Relaxed structures from a DFT study of the reaction C3H9OSi* + H* → C3H10OSi at a full inhibitor layer of hexamethyldisilazane (bound by SiMe3(NHSiMe3) + H* → SiC3H9* + SiC3H11N; 2.8 per nm²) on amorphous SiO2 with 4.1 OH per nm²

They can include metastable forms and reference structures, such as a clean host or a free molecule. Learned potentials proposed many of the starting structures, and made any amorphous part.

A slab (C9H34O59Si32), relaxed in r2SCAN+rVV10 with the first 34 atoms held:
134
Lattice="12.0481 0 0 -0.1842 12.0409 0 0 0 30" pbc="T T F"
H 6.495 8.504 6
H 1.397 2.37 6.221
H 5.891 4.253 6.189
H 11.44 11.547 6.235
O 0.269 11.591 6.618
O 0.771 2.226 6.933
O 8.161 3.645 7.092
H 10.633 4.226 7.212
Si 6.606 3.958 7.436
Si 6.571 8.685 7.449
Si 0.771 0.764 7.654
O 7.192 10.182 7.744
H 2.94 4.14 7.884
Si 9.444 3.98 8.027
O 5.941 2.668 8.148
O 7.549 7.546 8.092
O 5.076 8.57 8.086
O 2.237 0.405 8.21
O 6.488 5.182 8.481
O 9.145 0.083 8.704
O 11.695 0.874 8.784
O 9.067 5.368 8.81
O 3.884 10.753 8.875
O 9.703 2.679 8.951
Si 7.654 6.183 8.968
Si 7.948 10.878 9.001
Si 3.326 0.06 9.346
Si 10.2 1.178 9.301
Si 4.285 9.267 9.312
O 8.806 9.659 9.647
O 2.968 8.441 9.835
O 6.863 11.426 10.101
O 5.329 9.28 10.562
O 2.308 11.819 10.685
Si 3.084 4.31 9.332
O 3.14 5.901 9.511
Si 5.375 2.488 9.63
O 4.474 1.152 9.665
O 4.43 3.727 10.015
O 1.864 3.614 10.132
O 6.706 2.575 10.526
O 7.358 6.398 10.551
Si 2.863 7.037 10.595
O 10.443 1.156 10.895
O 1.393 6.762 11.231
Si 9.084 9.468 11.257
O 11.813 3.366 11.513
O 10.541 10.065 11.558
Si 7.72 2.449 11.748
O 9.143 3.241 11.726
Si 1.376 3.352 11.652
O 4.064 7.135 11.69
Si 7.098 11.583 11.719
O 8.972 7.949 11.801
O 8.135 0.895 11.879
Si 10.56 2.433 11.889
Si 7.684 6.973 12.029
Si 5.013 8.438 11.97
Si 1.946 0.312 12.095
O 7.99 10.306 12.119
O 1.983 1.942 12.2
O 0.237 11.901 12.259
O 6.413 7.864 12.546
O 1.819 4.602 12.622
Si 1.177 6.106 12.706
Si 11.325 10.732 12.794
O 5.887 11.768 12.798
O 4.227 9.393 13.021
O 6.915 2.871 13.062
O 8.003 5.837 13.144
O 2.627 11.583 13.211
O 11.716 5.963 13.289
O 10.85 1.965 13.405
O 0.191 9.538 13.389
O 1.846 7.254 13.664
O 10.293 11.429 13.849
Si 3.383 10.389 13.996
Si 1.049 8.531 14.318
Si 10.214 0.897 14.443
Si 7.438 2.406 14.525
Si 5.844 11.894 14.456
O 8.672 1.362 14.587
Si 8.264 5.427 14.717
H 8.683 8.584 14.788
O 2.286 9.494 14.844
Si 11.375 6.239 14.874
O 4.432 11.216 14.929
O 6.202 1.409 15
O 7.956 3.851 15.111
O 9.802 5.888 15.062
O 7.022 10.992 15.055
H 1.792 0.414 15.245
O 11.908 7.789 15.198
H 9.735 9.681 15.646
H 1.554 2.103 15.676
O 7.229 6.204 15.689
H 7.228 7.163 15.674
C 8.869 9.029 15.771
O 10.851 0.976 15.902
O 0.214 5.31 15.851
H 5.53 8.455 15.894
C 1.616 1.092 16.083
H 2.779 7.064 16.346
Si 7.412 10.035 16.337
H -0.113 10.236 16.326
H 9.149 8.237 16.468
H 2.494 1.038 16.729
C 5.936 8.975 16.768
Si 0.039 0.598 16.932
H 2.836 3.995 16.873
C 2.122 7.086 17.219
H 1.576 8.03 17.221
H 5.129 9.596 17.162
Si 1.007 5.591 17.294
C -0.145 10.804 17.257
H 6.177 8.221 17.522
H 8.671 11.821 17.469
C 2.097 4.136 17.665
H 1.553 3.204 17.788
H 0.73 10.518 17.846
H 11.011 10.486 17.803
C 7.881 11.128 17.769
H 2.769 7.081 18.101
H 7.028 11.721 18.108
H 11.509 2.559 18.336
H 11.159 6.753 18.362
C 11.71 1.502 18.515
H 2.642 4.33 18.593
H 11.044 5.015 18.638
C 11.74 5.854 18.589
H 8.243 10.547 18.62
H 10.817 1.07 18.974
H 0.477 1.427 19.239
H 0.129 5.988 19.582
